Relaxed structures: Fm-3m Na2O(111) on P-3m1 Pr2O3(0001)

7 cells of Na2O(111) on 7 of Pr2O3(0001), with [1-32] along [5-4-10]; the film is strained by +0.5% and +0.5% in the plane and −0.3% along its normal. The learned potential PET-MAD placed the film on the substrate, for up to three pairs of terminations. DFT then relaxed up to 6 Å on each side of the interface, with the rest of the substrate held and the rest of the film rigid, and the same atoms of each slab alone.

The interface (84 Na, 105 O and 42 Pr atoms), relaxed in r2SCAN+rVV10:
231
Lattice="-1.9409 10.0852 0 -7.7636 -6.7234 0 0 0 50.4" pbc="T T F"
O -7.764 -4.485 7.017
O -5.823 -1.123 7.017
O -1.942 -1.123 7.017
O -7.764 2.239 7.017
O -3.883 2.239 7.017
O -5.823 5.6 7.017
O -1.942 5.6 7.017
Pr -7.766 -2.245 7.674
Pr -3.884 -2.245 7.674
Pr -5.825 1.116 7.674
Pr -1.943 1.116 7.674
Pr -7.766 4.478 7.674
Pr -3.884 4.478 7.674
Pr -1.943 7.84 7.674
O -7.761 -6.717 9.227
O -5.82 -3.355 9.227
O -7.761 0.006 9.227
O -3.879 0.006 9.227
O -5.82 3.368 9.227
O -1.938 3.368 9.227
O -3.879 6.73 9.227
Pr -7.766 -4.484 10.741
Pr -5.825 -1.122 10.741
Pr -1.943 -1.122 10.741
Pr -7.766 2.24 10.741
Pr -3.884 2.24 10.741
Pr -5.825 5.601 10.741
Pr -1.943 5.601 10.741
O -7.762 -2.24 11.424
O -3.88 -2.24 11.424
O -5.821 1.121 11.424
O -1.939 1.121 11.424
O -7.762 4.483 11.424
O -3.88 4.483 11.424
O -1.939 7.845 11.424
O -7.764 -4.482 13.216
O -5.823 -1.121 13.216
O -1.941 -1.121 13.216
O -7.764 2.241 13.216
O -3.882 2.241 13.216
O -5.823 5.603 13.216
O -1.941 5.603 13.216
Pr -7.764 -2.241 13.865
Pr -3.882 -2.241 13.865
Pr -5.823 1.121 13.865
Pr -1.941 1.121 13.865
Pr -7.764 4.482 13.865
Pr -3.882 4.482 13.865
Pr -1.941 7.844 13.865
O -5.823 -3.362 15.352
O -7.764 0 15.352
O -3.882 0 15.352
O 0 0 15.352
O -5.823 3.362 15.352
O -1.941 3.362 15.352
O -3.882 6.724 15.352
Pr -7.764 -4.482 16.839
Pr -5.823 -1.121 16.839
Pr -1.941 -1.121 16.839
Pr -7.764 2.241 16.839
Pr -3.882 2.241 16.839
Pr -5.823 5.603 16.839
Pr -1.941 5.603 16.839
O -7.764 -2.241 17.488
O -3.882 -2.241 17.488
O -5.823 1.121 17.488
O -1.941 1.121 17.488
O -7.764 4.482 17.488
O -3.882 4.482 17.488
O -1.941 7.844 17.488
O -5.828 -1.127 19.25
O -1.932 -1.119 19.242
O -7.77 2.248 19.24
O -7.761 -4.486 19.25
O -3.889 2.253 19.254
O -5.818 5.595 19.254
O -1.936 5.598 19.308
Pr -7.742 -2.264 19.908
Pr -3.876 -2.24 19.901
Pr -5.836 1.125 19.906
Pr -1.944 1.119 19.904
Pr -7.763 4.478 19.928
Pr -3.897 4.479 19.908
Pr -1.933 7.868 19.91
O -5.766 -3.379 21.383
O -7.693 0.005 21.405
O -3.908 0.006 21.376
O -0.033 0.025 21.419
O -5.87 3.336 21.417
O -1.967 3.284 21.405
O -3.881 6.812 21.394
Pr -1.921 5.604 22.818
Pr -1.917 -1.195 22.905
Pr -5.835 -1.078 22.861
Pr -3.837 2.263 22.875
Pr -5.89 5.659 22.943
Pr -7.821 -4.556 22.98
Pr -7.677 2.257 23.063
O -7.788 -2.283 23.466
O -3.894 4.553 23.456
O -3.916 -2.198 23.575
O -1.989 1.041 23.611
O -5.737 1.134 23.624
O -7.784 4.503 23.609
O -1.861 7.803 23.554
Na -8.676 0.646 25.949
Na -7.941 4.541 25.944
Na -5.333 -1.791 26.046
Na -1.948 -0.049 25.986
Na -5.066 1.941 25.953
Na -1.295 3.629 26.013
Na -4.289 5.905 26.007
O -7.229 2.407 26.619
O -0.451 1.555 26.726
O -4.587 -3.86 26.753
O -7.707 -1.386 26.833
O -3.525 3.849 26.832
O -3.024 7.735 26.814
O -4.11 0.034 26.857
Na -9.399 2.777 27.492
Na -5.74 4.148 27.515
Na -6.841 -3.473 27.554
Na -3.209 -2.039 27.57
Na -6.373 0.319 27.556
Na -2.751 1.847 27.597
Na -2.152 5.641 27.642
Na -4.625 -3.828 29.131
Na -0.483 1.492 29.131
Na -7.176 2.435 29.115
Na -7.697 -1.412 29.187
Na -4.11 0.033 29.168
Na -3.554 3.88 29.19
Na -2.983 7.74 29.174
O -6.856 -3.489 29.939
O -6.331 0.366 29.944
O -9.364 2.771 29.92
O -5.772 4.18 29.926
O -3.264 -2.051 29.956
O -2.705 1.8 29.957
O -2.159 5.642 29.972
Na -5.475 -1.735 30.731
Na -1.878 -0.273 30.73
Na -8.533 0.685 30.738
Na -4.944 2.112 30.73
Na -1.321 3.551 30.74
Na -7.977 4.518 30.727
Na -4.378 5.963 30.739
Na -6.87 -3.486 32.319
Na -3.265 -2.045 32.319
Na -6.315 0.356 32.319
Na -2.711 1.797 32.319
Na -9.365 2.758 32.319
Na -5.761 4.198 32.319
Na -2.156 5.639 32.319
O -5.483 -1.725 33.105
O -1.879 -0.284 33.105
O -8.533 0.677 33.105
O -4.929 2.117 33.105
O -1.324 3.558 33.105
O -7.979 4.519 33.105
O -4.374 5.959 33.105
Na -4.652 -3.806 33.892
Na -7.702 -1.404 33.892
Na -4.097 0.036 33.892
Na -0.493 1.477 33.892
Na -7.147 2.438 33.892
Na -3.543 3.878 33.892
Na -2.988 7.72 33.892
Na -5.483 -1.725 35.464
Na -1.879 -0.284 35.464
Na -8.533 0.677 35.464
Na -4.929 2.117 35.464
Na -1.324 3.558 35.464
Na -7.979 4.519 35.464
Na -4.374 5.959 35.464
O -4.652 -3.806 36.25
O -7.702 -1.404 36.25
O -4.097 0.036 36.25
O -0.493 1.477 36.25
O -7.147 2.438 36.25
O -3.543 3.878 36.25
O -2.988 7.72 36.25
Na -6.87 -3.486 37.036
Na -3.265 -2.045 37.036
Na -6.315 0.356 37.036
Na -2.711 1.797 37.036
Na -9.365 2.758 37.036
Na -5.761 4.198 37.036
Na -2.156 5.639 37.036
Na -4.652 -3.806 38.608
Na -7.702 -1.404 38.608
Na -4.097 0.036 38.608
Na -0.493 1.477 38.608
Na -7.147 2.438 38.608
Na -3.543 3.878 38.608
Na -2.988 7.72 38.608
O -6.868 -3.483 39.392
O -3.263 -2.042 39.392
O -6.313 0.359 39.392
O -2.709 1.8 39.392
O -9.363 2.76 39.392
O -5.759 4.201 39.392
O -2.154 5.642 39.392
Na -5.482 -1.726 40.166
Na -1.877 -0.285 40.166
Na -8.532 0.676 40.166
Na -4.927 2.116 40.166
Na -1.323 3.557 40.166
Na -7.977 4.518 40.166
Na -4.373 5.958 40.166
Na -6.868 -3.481 41.741
Na -3.263 -2.04 41.741
Na -6.313 0.361 41.741
Na -2.709 1.802 41.741
Na -9.363 2.762 41.741
Na -5.758 4.203 41.741
Na -2.154 5.644 41.741
O -5.482 -1.721 42.542
O -1.878 -0.28 42.542
O -8.532 0.68 42.542
O -4.928 2.121 42.542
O -1.323 3.562 42.542
O -7.978 4.522 42.542
O -4.373 5.963 42.542
Na -4.647 -3.802 43.359
Na -7.697 -1.401 43.359
Na -4.093 0.039 43.359
Na -0.488 1.48 43.359
Na -7.143 2.441 43.359
Na -3.538 3.881 43.359
Na -2.984 7.723 43.359

The strained slab of Fm-3m Na2O(111) alone (84 Na and 42 O atoms), relaxed in r2SCAN+rVV10:
126
Lattice="-1.9409 10.0852 0 -7.7636 -6.7234 0 0 0 30.72" pbc="T T F"
Na -5.48 -1.724 6.672
Na -1.876 -0.283 6.672
Na -8.53 0.677 6.672
Na -4.926 2.118 6.672
Na -1.321 3.559 6.672
Na -7.976 4.519 6.672
Na -4.371 5.96 6.672
O -4.649 -3.805 7.479
O -7.699 -1.404 7.479
O -4.094 0.037 7.479
O -0.49 1.478 7.479
O -7.144 2.438 7.479
O -3.54 3.879 7.479
O -2.985 7.721 7.479
Na -6.867 -3.485 8.264
Na -3.263 -2.044 8.264
Na -6.313 0.357 8.264
Na -2.708 1.798 8.264
Na -9.363 2.758 8.264
Na -5.758 4.199 8.264
Na -2.154 5.64 8.264
Na -4.65 -3.805 9.845
Na -7.7 -1.404 9.845
Na -4.095 0.037 9.845
Na -0.491 1.478 9.845
Na -7.145 2.438 9.845
Na -3.541 3.879 9.845
Na -2.986 7.721 9.845
O -6.868 -3.485 10.635
O -3.264 -2.044 10.635
O -6.314 0.357 10.635
O -2.709 1.798 10.635
O -9.364 2.759 10.635
O -5.759 4.199 10.635
O -2.155 5.64 10.635
Na -5.482 -1.724 11.419
Na -1.878 -0.283 11.419
Na -8.532 0.678 11.419
Na -4.928 2.118 11.419
Na -1.323 3.559 11.419
Na -7.978 4.52 11.419
Na -4.373 5.96 11.419
Na -6.869 -3.484 12.997
Na -3.265 -2.043 12.997
Na -6.315 0.358 12.997
Na -2.71 1.799 12.997
Na -9.365 2.759 12.997
Na -5.76 4.2 12.997
Na -2.156 5.64 12.997
O -5.483 -1.723 13.783
O -1.879 -0.283 13.783
O -8.533 0.678 13.783
O -4.928 2.119 13.783
O -1.324 3.559 13.783
O -7.979 4.52 13.783
O -4.374 5.961 13.783
Na -4.651 -3.804 14.569
Na -7.701 -1.403 14.569
Na -4.097 0.038 14.569
Na -0.492 1.478 14.569
Na -7.147 2.439 14.569
Na -3.542 3.88 14.569
Na -2.988 7.722 14.569
Na -5.483 -1.723 16.142
Na -1.879 -0.283 16.142
Na -8.533 0.678 16.142
Na -4.928 2.119 16.142
Na -1.324 3.559 16.142
Na -7.979 4.52 16.142
Na -4.374 5.961 16.142
O -4.651 -3.804 16.928
O -7.701 -1.403 16.928
O -4.097 0.038 16.928
O -0.492 1.478 16.928
O -7.147 2.439 16.928
O -3.542 3.88 16.928
O -2.988 7.722 16.928
Na -6.869 -3.484 17.714
Na -3.265 -2.043 17.714
Na -6.315 0.358 17.714
Na -2.71 1.799 17.714
Na -9.365 2.759 17.714
Na -5.76 4.2 17.714
Na -2.156 5.64 17.714
Na -4.651 -3.804 19.286
Na -7.701 -1.403 19.286
Na -4.097 0.038 19.286
Na -0.492 1.478 19.286
Na -7.147 2.439 19.286
Na -3.542 3.88 19.286
Na -2.988 7.722 19.286
O -6.867 -3.482 20.07
O -3.263 -2.041 20.07
O -6.313 0.36 20.07
O -2.708 1.801 20.07
O -9.363 2.762 20.07
O -5.758 4.202 20.07
O -2.154 5.643 20.07
Na -5.481 -1.724 20.843
Na -1.877 -0.283 20.843
Na -8.531 0.677 20.843
Na -4.927 2.118 20.843
Na -1.323 3.558 20.843
Na -7.977 4.519 20.843
Na -4.372 5.96 20.843
Na -6.867 -3.479 22.419
Na -3.263 -2.039 22.419
Na -6.313 0.362 22.419
Na -2.708 1.803 22.419
Na -9.363 2.764 22.419
Na -5.758 4.205 22.419
Na -2.154 5.645 22.419
O -5.482 -1.72 23.22
O -1.877 -0.279 23.22
O -8.532 0.682 23.22
O -4.927 2.122 23.22
O -1.323 3.563 23.22
O -7.977 4.524 23.22
O -4.373 5.964 23.22
Na -4.647 -3.801 24.037
Na -7.697 -1.4 24.037
Na -4.092 0.041 24.037
Na -0.488 1.482 24.037
Na -7.142 2.442 24.037
Na -3.538 3.883 24.037
Na -2.983 7.725 24.037
